Relaxed structures from a DFT study of these cases:
- W (Im-3m)
- pseudomorphic W on Os(0001)

They can include metastable forms and reference structures, such as a clean host or a free molecule. Learned potentials proposed many of the starting structures, and made any amorphous part.

Whole layers (Os8W), relaxed in r2SCAN+rVV10 with the first 2 atoms held:
9
Lattice="2.7307 0 0 1.3654 2.3649 0 0 0 37.1" pbc="T T F"
Os 0 0 2
Os 2.731 1.577 4.155
Os 0 0 6.294
Os 2.731 1.576 8.461
Os 1.366 2.364 10.62
Os 2.732 1.576 12.765
Os 1.367 2.364 14.902
Os 2.733 1.576 17.092
W 1.368 2.364 19.283

Whole layers (Os8W), relaxed in r2SCAN+rVV10 with the first 2 atoms held:
9
Lattice="2.7307 0 0 1.3654 2.3649 0 0 0 37.1" pbc="T T F"
Os 0 0 2
Os 2.731 1.577 4.155
Os 0 0 6.294
Os 2.731 1.577 8.456
Os 0 0 10.618
Os 2.731 1.577 12.77
Os 0 0 14.891
Os 2.731 1.577 17.098
W 1.365 0.789 19.316

Whole layers (Os8W), relaxed in PBEsol with the first 2 atoms held:
9
Lattice="2.7284 0 0 1.3642 2.3629 0 0 0 37.0688" pbc="T T F"
Os 0 0 1.998
Os 2.728 1.575 4.151
Os 0 0 6.291
Os 2.728 1.575 8.46
Os 2.728 0 10.619
Os 2.728 1.575 12.765
Os 2.728 0 14.903
Os 2.728 1.576 17.092
W 2.728 0 19.278

Whole layers (Os8W), relaxed in rev-vdW-DF2 with the first 2 atoms held:
9
Lattice="2.7462 0 0 1.3731 2.3783 0 0 0 37.3107" pbc="T T F"
Os 0 0 2.011
Os 2.746 1.585 4.178
Os 1.374 2.378 6.33
Os 2.748 1.585 8.512
Os 1.375 2.377 10.686
Os 2.749 1.584 12.844
Os 1.376 2.376 14.995
Os 2.75 1.583 17.2
W 1.377 2.376 19.395

Whole layers (Os8W), relaxed in RPBE with the first 2 atoms held:
9
Lattice="2.7636 0 0 1.3818 2.3934 0 0 0 37.5471" pbc="T T F"
Os 0 0 2.024
Os 2.764 1.596 4.205
Os 0 0 6.37
Os 2.764 1.596 8.564
Os 0 0 10.75
Os 2.764 1.595 12.921
Os 0 0 15.084
Os 2.764 1.595 17.304
W 1.382 2.393 19.515

Whole layers (Os8W2), relaxed in r2SCAN+rVV10 with the first 2 atoms held:
10
Lattice="2.7307 0 0 1.3654 2.3649 0 0 0 37.1" pbc="T T F"
Os 0 0 2
Os 2.731 1.577 4.155
Os 2.731 0 6.296
Os 2.73 1.578 8.466
Os 2.731 0.002 10.62
Os 2.732 1.579 12.768
Os 0.002 0.001 14.914
Os 2.736 1.584 17.083
W 0.005 0.004 19.316
W 2.497 1.235 21.716

Whole layers (Os8W2), relaxed in r2SCAN+rVV10 with the first 2 atoms held:
10
Lattice="2.7307 0 0 1.3654 2.3649 0 0 0 37.1" pbc="T T F"
Os 0 0 2
Os 2.731 1.577 4.155
Os 1.366 2.365 6.296
Os 2.733 1.576 8.466
Os 1.368 2.363 10.621
Os 2.733 1.573 12.77
Os 1.366 2.362 14.915
Os 2.735 1.567 17.084
W 1.367 2.358 19.317
W 2.549 1.944 21.718

Whole layers (Os8W2), relaxed in PBEsol with the first 2 atoms held:
10
Lattice="2.7284 0 0 1.3642 2.3629 0 0 0 37.0688" pbc="T T F"
Os 0 0 1.998
Os 2.728 1.575 4.151
Os 1.364 2.363 6.293
Os 2.728 1.575 8.461
Os 0 0 10.616
Os 2.729 1.575 12.764
Os 1.365 2.361 14.911
Os 2.732 1.578 17.08
W 0.001 0 19.304
W 2.571 1.294 21.706

Whole layers (Os8W2), relaxed in rev-vdW-DF2 with the first 2 atoms held:
10
Lattice="2.7462 0 0 1.3731 2.3783 0 0 0 37.3107" pbc="T T F"
Os 0 0 2.011
Os 2.746 1.585 4.178
Os 0 0 6.332
Os 2.747 1.586 8.515
Os 0.002 0.001 10.683
Os 2.749 1.586 12.844
Os 1.376 2.376 15.004
Os 2.752 1.589 17.187
W 0.004 0.002 19.423
W 2.588 1.268 21.833

Whole layers (Os8W2), relaxed in RPBE with the first 2 atoms held:
10
Lattice="2.7636 0 0 1.3818 2.3934 0 0 0 37.5471" pbc="T T F"
Os 0 0 2.024
Os 2.764 1.596 4.205
Os 0 0 6.371
Os 2.763 1.597 8.567
Os 2.764 0.002 10.748
Os 2.765 1.598 12.922
Os 0.001 0.001 15.094
Os 2.768 1.602 17.29
W 0.003 0.005 19.544
W 2.567 1.29 21.974

Whole layers (Os8W3), relaxed in r2SCAN+rVV10 with the first 2 atoms held:
11
Lattice="2.7307 0 0 1.3654 2.3649 0 0 0 37.1" pbc="T T F"
Os 0 0 2
Os 2.731 1.577 4.155
Os 1.365 2.364 6.296
Os 2.731 1.576 8.465
Os 1.365 2.364 10.619
Os 2.73 1.575 12.769
Os 4.095 2.364 14.912
Os 2.731 1.569 17.079
W 1.365 2.343 19.317
W 1.309 0.02 21.738
W 2.516 0.048 24.099

Whole layers (Os8W3), relaxed in r2SCAN+rVV10 with the first 2 atoms held:
11
Lattice="2.7307 0 0 1.3654 2.3649 0 0 0 37.1" pbc="T T F"
Os 0 0 2
Os 2.731 1.577 4.155
Os 1.367 2.364 6.296
Os 2.733 1.576 8.465
Os 1.37 2.364 10.619
Os 2.735 1.575 12.77
Os 1.37 2.363 14.914
Os 2.738 1.576 17.08
W 0.021 0.001 19.319
W 2.242 1.333 21.757
W 2.976 2.222 24.126

Whole layers (Os8W3), relaxed in PBEsol with the first 2 atoms held:
11
Lattice="2.7284 0 0 1.3642 2.3629 0 0 0 37.0688" pbc="T T F"
Os 0 0 1.998
Os 2.728 1.575 4.151
Os 1.364 2.362 6.293
Os 2.729 1.575 8.462
Os 1.365 2.362 10.615
Os 2.729 1.574 12.766
Os 1.365 2.362 14.911
Os 2.73 1.567 17.076
W 1.367 2.348 19.309
W 1.337 0.024 21.724
W 2.596 0.064 24.081

Whole layers (Os8W3), relaxed in rev-vdW-DF2 with the first 2 atoms held:
11
Lattice="2.7462 0 0 1.3731 2.3783 0 0 0 37.3107" pbc="T T F"
Os 0 0 2.011
Os 2.746 1.585 4.178
Os 4.118 2.378 6.332
Os 2.744 1.585 8.515
Os 4.115 2.377 10.682
Os 2.741 1.583 12.846
Os 4.113 2.376 15.004
Os 2.739 1.575 17.184
W 1.366 2.361 19.427
W 1.325 0.021 21.857
W 2.562 0.057 24.226

Whole layers (Os8W3), relaxed in RPBE with the first 2 atoms held:
11
Lattice="2.7636 0 0 1.3818 2.3934 0 0 0 37.5471" pbc="T T F"
Os 0 0 2.024
Os 2.764 1.596 4.205
Os 1.382 2.393 6.371
Os 2.764 1.595 8.567
Os 1.381 2.393 10.747
Os 2.763 1.594 12.924
Os 1.381 2.393 15.094
Os 2.764 1.587 17.287
W 1.382 2.375 19.549
W 1.34 0.024 21.999
W 2.583 0.055 24.385

Whole layers (Os8W), relaxed in r2SCAN+rVV10 with the first 2 atoms held:
9
Lattice="2.7307 0 0 1.3654 2.3649 0 0 0 37.1" pbc="T T F"
Os 0 0 2
Os 2.731 1.577 4.155
Os 2.729 0.001 6.294
Os 2.727 1.579 8.46
Os 2.726 0.003 10.623
Os 2.724 1.58 12.766
Os 2.723 0.004 14.898
W 2.721 1.582 17.221
Os 2.721 0.006 19.323

Whole layers (Os8W), relaxed in r2SCAN+rVV10 with the first 2 atoms held:
9
Lattice="2.7307 0 0 1.3654 2.3649 0 0 0 37.1" pbc="T T F"
Os 0 0 2
Os 2.731 1.577 4.155
Os 1.365 2.364 6.294
Os 2.731 1.576 8.457
Os 1.365 2.364 10.626
Os 2.731 1.575 12.768
Os 1.365 2.363 14.896
W 2.731 1.574 17.226
Os 1.365 0.785 19.351

Whole layers (Os8W), relaxed in PBEsol with the first 2 atoms held:
9
Lattice="2.7284 0 0 1.3642 2.3629 0 0 0 37.0688" pbc="T T F"
Os 0 0 1.998
Os 2.728 1.575 4.151
Os 2.728 0 6.292
Os 2.727 1.576 8.458
Os 2.726 0.001 10.622
Os 2.725 1.577 12.766
Os 2.725 0.002 14.898
W 2.723 1.578 17.217
Os 2.723 0.003 19.318

Whole layers (Os8W), relaxed in rev-vdW-DF2 with the first 2 atoms held:
9
Lattice="2.7462 0 0 1.3731 2.3783 0 0 0 37.3107" pbc="T T F"
Os 0 0 2.011
Os 2.746 1.585 4.178
Os 2.745 0.001 6.331
Os 2.743 1.587 8.511
Os 2.741 0.003 10.688
Os 2.74 1.589 12.845
Os 2.739 0.004 14.992
W 2.736 1.591 17.32
Os 2.735 0.006 19.432

Whole layers (Os8W), relaxed in RPBE with the first 2 atoms held:
9
Lattice="2.7636 0 0 1.3818 2.3934 0 0 0 37.5471" pbc="T T F"
Os 0 0 2.024
Os 2.764 1.596 4.205
Os 2.763 0.001 6.371
Os 2.762 1.597 8.563
Os 2.76 0.002 10.754
Os 2.759 1.598 12.923
Os 2.758 0.003 15.08
W 2.756 1.6 17.431
Os 2.755 0.005 19.554
